Relaxed structures from a DFT study of Si on Ga's site at the intrinsic stacking fault on (111) in GaN (F-43m)

They can include metastable forms and reference structures, such as a clean host or a free molecule. Learned potentials proposed many of the starting structures, and made any amorphous part.

A guest at one site (Ga95N96Si, charge +1), relaxed in r2SCAN:
192
Lattice="9.543 -5.5097 0 0 11.0193 0 0 0 20.7713" pbc="T T T"
Ga 4.771 -2.755 0.003
Ga 7.951 -2.754 -0.001
Ga 0 0 -0.001
Ga 3.181 0 -0.001
Ga 6.362 0 0.003
Ga 1.591 2.755 -0.001
Ga 4.774 2.756 -0.001
Ga 7.954 2.755 0.002
Ga 0 5.509 0.003
Ga 3.181 5.509 0.003
Ga 6.363 5.51 0.002
Ga 1.591 8.262 -0.001
N 4.772 -2.755 1.955
N 7.951 -2.754 1.952
N 0 0 1.952
N 3.181 0 1.952
N 6.362 0 1.956
N 1.591 2.755 1.952
N 4.773 2.756 1.952
N 7.953 2.755 1.956
N 0 5.51 1.956
N 3.181 5.51 1.956
N 6.362 5.509 1.955
N 1.591 8.263 1.952
Ga 6.363 -3.674 2.599
Ga 9.542 -3.672 2.593
Ga 4.771 -0.918 2.598
Ga 7.953 -0.919 2.599
Ga 3.183 1.837 2.593
Ga 6.362 1.836 2.599
Ga 1.591 4.591 2.598
Ga 4.771 4.591 2.599
Ga 7.953 4.591 2.598
Ga 0 7.347 2.599
Ga 3.182 7.347 2.599
Ga 1.591 10.099 2.593
N 9.542 -3.672 4.55
N 3.183 1.837 4.55
N 1.591 10.099 4.55
N 6.365 -3.675 4.557
N 4.772 -0.918 4.555
N 7.956 -0.919 4.557
N 6.36 1.834 4.557
N 1.591 4.591 4.555
N 4.769 4.59 4.557
N 7.953 4.591 4.555
N 0 7.349 4.557
N 3.182 7.349 4.557
Ga 7.955 -4.593 5.196
Ga 3.181 -1.834 5.196
Ga 6.363 -1.837 5.192
Ga 1.591 0.918 5.173
Ga 4.769 0.917 5.196
Ga 7.953 0.918 5.195
Ga 0.003 3.672 5.196
Ga 3.179 3.672 5.196
Ga 6.362 3.673 5.192
Ga 1.591 6.429 5.192
Ga 4.772 6.428 5.195
Ga 0 9.186 5.196
N 6.362 -1.837 7.148
N 1.591 0.918 7.129
N 6.362 3.673 7.148
N 1.591 6.428 7.148
N 7.964 -4.595 7.162
N 3.179 -1.826 7.162
N 4.761 0.915 7.162
N 7.953 0.918 7.154
N 0.009 3.665 7.162
N 3.173 3.665 7.162
N 4.772 6.428 7.154
N 0.003 9.194 7.162
Ga 4.771 -2.752 7.791
Ga 7.95 -2.753 7.79
Ga 0.018 0.01 7.786
Ga 3.164 0.01 7.786
Ga 6.36 -0.001 7.791
Ga 1.591 2.735 7.786
Ga 4.775 2.757 7.79
Ga 7.954 2.757 7.791
Ga 0.002 5.508 7.791
Ga 3.18 5.508 7.791
Ga 6.365 5.509 7.791
Ga 1.591 8.26 7.79
N 7.947 -2.751 9.74
N 4.753 -2.737 9.743
N 6.338 0.007 9.743
N 4.778 2.758 9.74
N 7.971 2.773 9.743
N 0.007 5.485 9.743
N 3.175 5.485 9.743
N 6.387 5.517 9.743
N 1.591 8.257 9.74
N 0.135 0.078 9.792
N 3.047 0.078 9.792
N 1.591 2.6 9.792
Ga 7.962 -4.572 10.397
Ga 9.531 -1.855 10.397
Ga 6.353 -1.832 10.393
Si 1.591 0.918 10.384
Ga 4.762 0.938 10.397
Ga 7.953 0.918 10.386
Ga 3.193 3.655 10.397
Ga 6.371 3.678 10.393
Ga 1.591 6.418 10.393
Ga 4.772 6.428 10.386
Ga 0.022 9.181 10.397
Ga 3.16 9.181 10.397
N 1.591 0.918 12.167
N 7.956 -4.588 12.332
N 6.36 -1.836 12.335
N 9.542 -1.841 12.332
N 4.769 0.921 12.332
N 7.953 0.918 12.329
N 3.182 3.669 12.332
N 6.364 3.674 12.335
N 1.591 6.426 12.335
N 4.772 6.428 12.329
N 0.004 9.184 12.332
N 3.177 9.184 12.332
Ga 7.947 -2.752 12.991
Ga 3.187 -0.004 12.961
Ga 6.364 0.001 12.984
Ga 9.542 0.001 12.984
Ga 1.591 2.762 12.961
Ga 4.777 2.758 12.991
Ga 7.953 2.753 12.984
Ga 3.183 5.511 12.984
Ga 6.361 5.51 12.984
Ga 9.537 5.506 12.961
Ga 1.591 8.258 12.991
Ga 4.772 8.263 12.984
N 7.95 -2.754 14.929
N 0.013 0.007 14.899
N 3.169 0.007 14.899
N 6.359 0.003 14.926
N 9.542 -0.004 14.926
N 1.591 2.74 14.899
N 4.774 2.756 14.93
N 7.957 2.755 14.926
N 3.182 5.506 14.926
N 6.365 5.513 14.926
N 1.591 8.262 14.93
N 4.768 8.265 14.926
Ga 6.359 -3.671 15.583
Ga 9.542 -3.672 15.574
Ga 4.766 -0.915 15.571
Ga 7.949 -0.917 15.583
Ga 3.183 1.837 15.575
Ga 6.365 1.838 15.583
Ga 1.591 4.585 15.571
Ga 4.775 4.593 15.583
Ga 7.958 4.594 15.571
Ga 0 7.342 15.583
Ga 3.181 7.342 15.583
Ga 1.591 10.099 15.575
N 6.361 -3.672 17.527
N 1.591 -0.917 17.518
N 4.766 -0.915 17.517
N 7.951 -0.918 17.527
N 0.001 1.836 17.518
N 3.18 1.836 17.518
N 6.364 1.838 17.527
N 1.591 4.585 17.517
N 4.774 4.592 17.527
N 7.958 4.594 17.517
N 0.001 7.344 17.527
N 3.181 7.344 17.527
Ga 7.953 -4.59 18.175
Ga 6.358 -1.834 18.175
Ga 9.542 -1.838 18.175
Ga 1.591 0.918 18.173
Ga 4.772 0.92 18.175
Ga 7.953 0.918 18.18
Ga 3.182 3.672 18.175
Ga 6.366 3.675 18.175
Ga 1.591 6.423 18.175
Ga 4.772 6.428 18.18
Ga 0.002 9.182 18.175
Ga 3.18 9.182 18.175
N 7.953 -4.591 20.123
N 3.181 -1.837 20.123
N 6.36 -1.835 20.124
N 1.591 0.918 20.122
N 4.772 0.919 20.123
N 7.953 0.918 20.128
N 0 3.672 20.123
N 3.182 3.673 20.123
N 6.365 3.674 20.124
N 1.591 6.425 20.124
N 4.772 6.428 20.128
N 0.001 9.182 20.123

A guest at one site (Ga95N96Si, charge +1), relaxed in r2SCAN:
192
Lattice="9.543 -5.5097 0 0 11.0193 0 0 0 20.7713" pbc="T T T"
Ga 4.774 -2.756 0.002
Ga 7.953 -2.754 0
Ga 0 0 0
Ga 3.182 0 0
Ga 1.591 2.755 0
Ga 4.769 2.753 0.002
Ga 7.953 2.754 0
Ga 0 5.512 0.002
Ga 6.362 5.51 0
Ga 1.591 8.264 0
N 4.779 -2.759 1.959
N 7.954 -2.754 1.958
N 0 0 1.958
N 3.182 -0.001 1.958
N 6.362 0 1.951
N 1.59 2.756 1.958
N 4.765 2.751 1.96
N 7.951 2.754 1.958
N 0 5.517 1.96
N 3.181 5.51 1.951
N 6.361 5.508 1.958
N 1.593 8.264 1.958
Ga 6.369 -3.677 2.603
Ga 1.593 -0.919 2.592
Ga 4.776 -0.92 2.594
Ga 7.953 -0.914 2.594
Ga 0.001 1.838 2.593
Ga 3.175 1.833 2.603
Ga 6.359 1.834 2.594
Ga 1.591 4.595 2.594
Ga 4.768 4.589 2.594
Ga 7.951 4.59 2.593
Ga 3.185 7.344 2.594
Ga 0.001 7.353 2.603
N 6.381 -3.684 4.573
N 1.594 -0.92 4.556
N 4.778 -0.924 4.55
N 7.954 -0.91 4.55
N 0 1.84 4.556
N 3.163 1.826 4.573
N 6.355 1.834 4.55
N 1.59 4.599 4.55
N 4.766 4.586 4.55
N 7.95 4.589 4.556
N 3.189 7.343 4.55
N 0.001 7.368 4.573
Ga 7.972 -4.603 5.193
Ga 3.191 -1.842 5.186
Ga 6.371 -1.837 5.192
Ga 1.572 0.907 5.193
Ga 4.767 0.911 5.192
Ga 7.949 0.926 5.192
Ga 0 3.684 5.186
Ga 3.173 3.672 5.192
Ga 6.353 3.667 5.186
Ga 1.595 6.436 5.192
Ga 4.777 6.421 5.192
Ga 0.001 9.205 5.193
N 6.383 -1.853 7.146
N 3.187 -1.84 7.139
N 4.748 0.909 7.146
N 7.957 0.944 7.146
N 0 3.68 7.139
N 3.161 3.656 7.146
N 6.357 3.67 7.139
N 4.796 6.419 7.146
N 1.587 6.454 7.146
N 8.088 -4.669 7.201
N 1.456 0.84 7.201
N 0 9.338 7.201
Ga 4.782 -2.761 7.795
Ga 7.976 -2.754 7.804
Si 0.001 0 7.796
Ga 3.171 -0.021 7.804
Ga 6.362 0 7.794
Ga 4.762 2.749 7.795
Ga 1.568 2.756 7.804
Ga 7.94 2.774 7.804
Ga 0 5.521 7.795
Ga 3.182 5.51 7.794
Ga 6.373 5.489 7.804
Ga 1.604 8.283 7.804
N 0 0 9.577
N 4.773 -2.756 9.737
N 7.957 -2.756 9.738
N 3.179 -0.003 9.738
N 6.362 0 9.736
N 1.587 2.754 9.738
N 4.771 2.754 9.737
N 7.952 2.759 9.738
N 0 5.511 9.737
N 3.181 5.51 9.736
N 6.365 5.507 9.738
N 1.592 8.268 9.738
Ga 7.947 -4.588 10.37
Ga 3.187 -1.84 10.396
Ga 6.361 -1.835 10.391
Ga 1.597 0.922 10.37
Ga 4.774 0.919 10.391
Ga 7.952 0.916 10.391
Ga 0 3.679 10.396
Ga 3.183 3.674 10.391
Ga 6.357 3.67 10.396
Ga 1.591 6.426 10.391
Ga 4.77 6.428 10.391
Ga 0 9.175 10.37
N 7.963 -4.598 12.308
N 3.183 -1.838 12.333
N 6.364 -1.838 12.332
N 1.58 0.912 12.308
N 4.77 0.917 12.332
N 7.953 0.92 12.332
N 0 3.675 12.333
N 3.18 3.672 12.332
N 6.361 3.672 12.333
N 1.591 6.43 12.332
N 4.774 6.427 12.332
N 0 9.195 12.308
Ga 4.773 -2.756 12.986
Ga 7.955 -2.757 12.978
Ga 0 0 12.986
Ga 3.179 -0.001 12.978
Ga 6.362 0 12.985
Ga 1.589 2.753 12.978
Ga 4.77 2.754 12.986
Ga 7.954 2.757 12.978
Ga 0 5.511 12.986
Ga 3.181 5.509 12.985
Ga 6.365 5.509 12.978
Ga 1.59 8.267 12.978
N 4.771 -2.755 14.929
N 7.953 -2.758 14.923
N 0 0 14.926
N 3.178 0.001 14.923
N 6.362 0 14.929
N 1.591 2.751 14.923
N 4.773 2.755 14.929
N 7.956 2.756 14.923
N 0 5.509 14.929
N 3.181 5.509 14.929
N 6.365 5.511 14.923
N 1.588 8.266 14.923
Ga 6.362 -3.673 15.579
Ga 1.591 -0.919 15.58
Ga 4.77 -0.917 15.579
Ga 7.953 -0.92 15.578
Ga 0 1.837 15.58
Ga 3.182 1.837 15.579
Ga 6.364 1.837 15.579
Ga 1.591 4.589 15.579
Ga 4.773 4.592 15.578
Ga 7.953 4.591 15.58
Ga 0 7.346 15.579
Ga 3.18 7.347 15.579
N 6.363 -3.673 17.527
N 1.591 -0.918 17.528
N 4.771 -0.918 17.527
N 7.953 -0.92 17.527
N 0 1.836 17.528
N 3.181 1.836 17.527
N 6.363 1.837 17.527
N 1.591 4.59 17.527
N 4.773 4.592 17.527
N 7.953 4.591 17.528
N 0 7.346 17.527
N 3.18 7.347 17.527
Ga 7.953 -4.591 18.176
Ga 3.182 -1.837 18.177
Ga 6.362 -1.837 18.174
Ga 1.591 0.918 18.176
Ga 4.772 0.919 18.174
Ga 7.953 0.918 18.174
Ga 0 3.673 18.177
Ga 3.182 3.673 18.174
Ga 6.362 3.673 18.177
Ga 1.591 6.427 18.174
Ga 4.772 6.428 18.174
Ga 0 9.182 18.176
N 7.953 -4.591 20.129
N 3.183 -1.837 20.13
N 6.363 -1.837 20.127
N 1.591 0.918 20.129
N 4.771 0.918 20.127
N 7.953 0.919 20.127
N 0 3.674 20.13
N 3.181 3.673 20.127
N 6.361 3.672 20.13
N 1.591 6.428 20.127
N 4.772 6.428 20.127
N 0 9.182 20.129
Ga 6.362 0 20.768
Ga 3.181 5.51 20.768

A guest at one site (Ga95N96Si, charge +1), relaxed in r2SCAN:
192
Lattice="9.543 -5.5097 0 0 11.0193 0 0 0 20.7713" pbc="T T T"
Ga 4.768 -2.753 0.001
Ga 7.952 -2.756 0
Ga 0.001 0 -0.001
Ga 3.182 0.001 0
Ga 6.363 0 0.006
Ga 1.592 2.754 0
Ga 4.776 2.757 0.001
Ga 7.955 2.754 0
Ga 0.001 5.504 0.001
Ga 3.182 5.509 0.006
Ga 6.363 5.511 0
Ga 1.59 8.264 0
N 4.769 -2.754 1.95
N 7.953 -2.756 1.949
N 0.001 0 1.948
N 3.181 0 1.949
N 1.592 2.754 1.949
N 4.775 2.756 1.95
N 7.954 2.754 1.949
N 0.001 5.506 1.95
N 6.363 5.51 1.949
N 1.59 8.264 1.949
N 6.363 0 1.954
N 3.182 5.509 1.954
Ga 6.361 -3.672 2.596
Ga 1.591 -0.919 2.597
Ga 4.771 -0.918 2.6
Ga 7.953 -0.92 2.6
Ga 0.001 1.836 2.597
Ga 3.183 1.837 2.596
Ga 6.364 1.837 2.6
Ga 1.591 4.59 2.6
Ga 4.773 4.592 2.6
Ga 7.953 4.591 2.597
Ga 0.001 7.344 2.596
Ga 3.181 7.346 2.6
N 6.361 -3.672 4.549
N 1.591 -0.919 4.55
N 0.001 1.836 4.55
N 3.183 1.837 4.549
N 7.953 4.591 4.55
N 0.001 7.344 4.549
N 4.772 -0.919 4.554
N 7.954 -0.919 4.554
N 6.363 1.837 4.554
N 1.591 4.591 4.554
N 4.773 4.591 4.554
N 3.182 7.347 4.554
Ga 7.951 -4.591 5.19
Ga 3.181 -1.836 5.197
Ga 6.363 -1.837 5.196
Ga 1.593 0.919 5.19
Ga 4.772 0.918 5.196
Ga 7.953 0.918 5.196
Ga 0.001 3.672 5.197
Ga 3.181 3.673 5.196
Ga 6.364 3.673 5.197
Ga 1.591 6.428 5.196
Ga 4.772 6.428 5.196
Ga 0.001 9.181 5.19
N 7.952 -4.591 7.146
N 1.593 0.919 7.146
N 0.001 9.181 7.146
N 3.18 -1.836 7.156
N 6.364 -1.838 7.154
N 4.771 0.917 7.154
N 7.953 0.92 7.154
N 0.001 3.671 7.156
N 3.18 3.672 7.154
N 6.365 3.674 7.156
N 1.591 6.43 7.154
N 4.774 6.427 7.154
Ga 4.772 -2.755 7.792
Ga 7.953 -2.758 7.795
Ga 0.001 0 7.772
Ga 3.179 0.001 7.795
Ga 6.363 0 7.794
Ga 1.591 2.751 7.795
Ga 4.772 2.755 7.792
Ga 7.956 2.756 7.795
Ga 0.001 5.509 7.792
Ga 3.182 5.509 7.794
Ga 6.365 5.511 7.795
Ga 1.589 8.266 7.795
N 4.771 -2.755 9.746
N 0.001 0 9.724
N 4.773 2.755 9.746
N 0.001 5.508 9.746
N 7.955 -2.766 9.76
N 3.171 0.004 9.76
N 6.363 0 9.751
N 1.589 2.743 9.76
N 7.962 2.762 9.76
N 3.182 5.509 9.751
N 6.374 5.513 9.76
N 1.582 8.272 9.76
Ga 7.971 -4.602 10.38
Ga 3.184 -1.838 10.385
Ga 6.363 -1.839 10.385
Ga 1.573 0.908 10.38
Ga 4.77 0.919 10.385
Ga 7.955 0.92 10.385
Ga 0.001 3.676 10.385
Ga 3.181 3.67 10.385
Ga 6.36 3.671 10.385
Ga 1.589 6.429 10.385
Ga 4.774 6.429 10.385
Ga 0.001 9.203 10.38
N 6.379 -1.854 12.338
N 3.185 -1.839 12.337
N 4.748 0.912 12.338
N 7.96 0.941 12.338
N 0.001 3.677 12.337
N 3.165 3.655 12.338
N 6.359 3.671 12.337
N 4.796 6.422 12.338
N 1.584 6.451 12.338
N 8.088 -4.669 12.386
N 1.457 0.84 12.386
N 0.001 9.338 12.386
Ga 4.779 -2.759 12.986
Ga 7.971 -2.756 12.99
Si 0.001 0 12.976
Ga 3.172 -0.016 12.99
Ga 6.363 0 12.979
Ga 1.573 2.754 12.99
Ga 4.765 2.751 12.986
Ga 7.945 2.771 12.99
Ga 0.001 5.517 12.986
Ga 3.182 5.509 12.979
Ga 6.373 5.494 12.99
Ga 1.599 8.281 12.99
N 0.001 0 14.758
N 4.769 -2.753 14.929
N 7.95 -2.76 14.926
N 3.179 0.004 14.926
N 6.363 0 14.924
N 1.594 2.75 14.926
N 4.775 2.756 14.929
N 7.959 2.755 14.926
N 0.001 5.506 14.929
N 3.182 5.509 14.924
N 6.366 5.514 14.926
N 1.585 8.264 14.926
Ga 6.356 -3.67 15.586
Ga 1.597 -0.922 15.557
Ga 4.774 -0.917 15.582
Ga 7.951 -0.918 15.582
Ga 0.001 1.844 15.557
Ga 3.188 1.84 15.586
Ga 6.363 1.834 15.582
Ga 1.593 4.592 15.582
Ga 4.77 4.592 15.582
Ga 7.947 4.587 15.557
Ga 0.001 7.339 15.586
Ga 3.181 7.344 15.582
N 6.36 -3.672 17.526
N 1.578 -0.911 17.495
N 4.769 -0.915 17.523
N 7.952 -0.923 17.523
N 0.001 1.822 17.495
N 3.184 1.838 17.526
N 6.367 1.837 17.523
N 1.592 4.587 17.523
N 4.775 4.594 17.523
N 7.966 4.598 17.495
N 0.001 7.343 17.526
N 3.177 7.347 17.523
Ga 7.951 -4.591 18.171
Ga 3.176 -1.833 18.168
Ga 6.359 -1.835 18.18
Ga 1.593 0.919 18.171
Ga 4.775 0.92 18.18
Ga 7.954 0.914 18.18
Ga 0.001 3.666 18.168
Ga 3.185 3.674 18.18
Ga 6.368 3.676 18.168
Ga 1.591 6.424 18.18
Ga 4.769 6.43 18.18
Ga 0.001 9.18 18.171
N 7.954 -4.592 20.115
N 3.176 -1.834 20.114
N 6.36 -1.836 20.124
N 1.59 0.917 20.115
N 4.774 0.919 20.124
N 7.954 0.916 20.124
N 0.001 3.667 20.114
N 3.184 3.674 20.124
N 6.368 3.676 20.114
N 1.591 6.425 20.124
N 4.77 6.429 20.124
N 0.001 9.184 20.115

A guest at one site (Ga95N96Si, charge +1), relaxed in r2SCAN:
192
Lattice="9.543 -5.5097 0 0 11.0193 0 0 0 20.7713" pbc="T T T"
Ga 7.959 -2.758 0.006
Ga 4.765 2.752 0.006
Ga 1.591 8.272 0.006
N 4.779 -2.757 1.954
N 7.972 -2.765 1.977
N 3.185 -0.001 1.959
N 6.368 -0.005 1.954
N 4.753 2.744 1.977
N 1.591 2.759 1.959
N 7.945 2.753 1.954
N 0.002 5.518 1.954
N 3.18 5.518 1.954
N 6.356 5.505 1.954
N 9.54 5.508 1.959
N 1.591 8.287 1.977
Ga 1.591 -0.895 2.596
Ga 4.781 -0.923 2.59
Ga 7.961 -0.918 2.595
Ga 0.02 1.826 2.596
Ga 3.162 1.826 2.596
Ga 6.357 1.83 2.595
Ga 9.54 1.845 2.595
Ga 1.591 4.603 2.59
Ga 4.763 4.591 2.595
Ga 7.944 4.587 2.59
Ga 6.367 7.34 2.595
Ga 3.185 7.354 2.595
N 6.386 -3.681 4.55
N 4.776 -0.92 4.544
N 7.972 -0.934 4.55
N 6.338 1.829 4.55
N 1.591 4.597 4.544
N 4.753 4.576 4.55
N 7.949 4.59 4.544
N 0.005 7.372 4.55
N 3.177 7.372 4.55
N 1.591 -0.762 4.605
N 0.135 1.759 4.605
N 3.046 1.759 4.605
Ga 3.191 -1.818 5.206
Ga 6.371 -1.841 5.197
Si 1.591 0.919 5.198
Ga 4.761 0.902 5.206
Ga 7.953 0.919 5.196
Ga 0.02 3.673 5.206
Ga 3.161 3.673 5.206
Ga 6.354 3.669 5.197
Ga 9.534 3.692 5.206
Ga 1.591 6.438 5.197
Ga 4.772 6.429 5.196
Ga 7.963 6.411 5.206
N 1.591 0.919 6.978
N 7.955 -4.588 7.141
N 3.177 -1.835 7.141
N 6.36 -1.835 7.14
N 9.542 -1.84 7.141
N 4.769 0.922 7.141
N 7.953 0.919 7.139
N 3.183 3.67 7.141
N 6.364 3.675 7.14
N 1.591 6.426 7.14
N 4.772 6.429 7.139
N 0.004 9.184 7.141
Ga 4.773 -2.756 7.798
Ga 7.947 -2.751 7.799
Ga 3.188 -0.003 7.776
Ga 6.364 0 7.798
Ga 1.591 2.763 7.776
Ga 4.777 2.759 7.799
Ga 7.951 2.754 7.797
Ga 0 5.512 7.798
Ga 3.182 5.512 7.797
Ga 6.36 5.51 7.798
Ga 9.537 5.507 7.776
Ga 1.591 8.259 7.799
N 4.77 -2.753 9.737
N 7.952 -2.754 9.737
N 0.011 0.007 9.712
N 3.17 0.007 9.712
N 6.36 0.001 9.737
N 1.591 2.743 9.712
N 4.773 2.756 9.737
N 7.954 2.757 9.737
N 0 5.508 9.737
N 3.181 5.508 9.737
N 6.364 5.511 9.737
N 1.591 8.264 9.737
Ga 7.956 -4.59 10.385
Ga 3.179 -1.834 10.385
Ga 6.361 -1.835 10.392
Ga 1.591 0.919 10.393
Ga 4.769 0.919 10.385
Ga 7.953 0.919 10.392
Ga 0.001 3.671 10.385
Ga 3.18 3.671 10.385
Ga 6.363 3.674 10.392
Ga 1.591 6.427 10.392
Ga 4.772 6.429 10.392
Ga 0.002 9.186 10.385
N 7.955 -4.593 12.328
N 3.181 -1.833 12.328
N 6.363 -1.836 12.334
N 1.591 0.919 12.332
N 4.769 0.917 12.328
N 7.953 0.919 12.334
N 0.003 3.672 12.328
N 3.178 3.672 12.328
N 6.361 3.673 12.334
N 1.591 6.429 12.334
N 4.772 6.428 12.334
N 0 9.187 12.328
Ga 4.771 -2.753 12.982
Ga 7.954 -2.755 12.98
Ga 0 0 12.985
Ga 3.181 0 12.985
Ga 6.361 0.001 12.982
Ga 1.591 2.756 12.985
Ga 4.77 2.754 12.98
Ga 7.953 2.756 12.982
Ga 0.001 5.509 12.982
Ga 3.181 5.509 12.982
Ga 6.363 5.51 12.982
Ga 1.591 8.267 12.98
N 4.771 -2.754 14.93
N 7.953 -2.755 14.928
N 0 0.001 14.932
N 3.181 0.001 14.932
N 6.361 0.001 14.93
N 1.591 2.755 14.932
N 4.771 2.755 14.928
N 7.953 2.756 14.93
N 0 5.509 14.93
N 3.181 5.509 14.93
N 6.363 5.51 14.93
N 1.591 8.266 14.928
Ga 6.362 -3.672 15.577
Ga 1.591 -0.918 15.58
Ga 4.772 -0.918 15.58
Ga 7.952 -0.918 15.577
Ga 0 1.837 15.58
Ga 3.182 1.837 15.58
Ga 6.362 1.838 15.577
Ga 1.591 4.593 15.58
Ga 4.772 4.592 15.577
Ga 7.952 4.592 15.58
Ga 0.001 7.347 15.577
Ga 3.181 7.347 15.577
N 6.363 -3.673 17.529
N 1.591 -0.918 17.532
N 4.773 -0.919 17.534
N 7.953 -0.918 17.529
N 0 1.837 17.532
N 3.181 1.837 17.532
N 6.361 1.837 17.529
N 1.591 4.594 17.534
N 4.771 4.591 17.529
N 7.951 4.591 17.534
N 0 7.347 17.529
N 3.181 7.347 17.529
Ga 7.952 -4.591 18.175
Ga 3.182 -1.837 18.175
Ga 6.365 -1.837 18.176
Ga 1.591 0.919 18.175
Ga 4.772 0.919 18.175
Ga 7.953 0.919 18.171
Ga 0 3.674 18.175
Ga 3.182 3.674 18.175
Ga 6.36 3.672 18.176
Ga 1.591 6.432 18.176
Ga 4.772 6.429 18.171
Ga 0 9.183 18.175
N 3.183 -1.836 20.132
N 6.369 -1.84 20.134
N 1.591 0.919 20.132
N 4.773 0.918 20.132
N 7.953 0.919 20.126
N 0.001 3.675 20.132
N 3.181 3.675 20.132
N 6.355 3.67 20.134
N 9.542 3.673 20.132
N 1.591 6.436 20.134
N 4.772 6.429 20.126
N 7.952 6.427 20.132
Ga 4.775 -2.756 20.768
Ga 3.183 0 20.767
Ga 6.366 -0.001 20.768
Ga 1.591 2.757 20.767
Ga 7.949 2.753 20.768
Ga 0 5.515 20.768
Ga 3.181 5.515 20.768
Ga 6.358 5.508 20.768
Ga 9.541 5.509 20.767
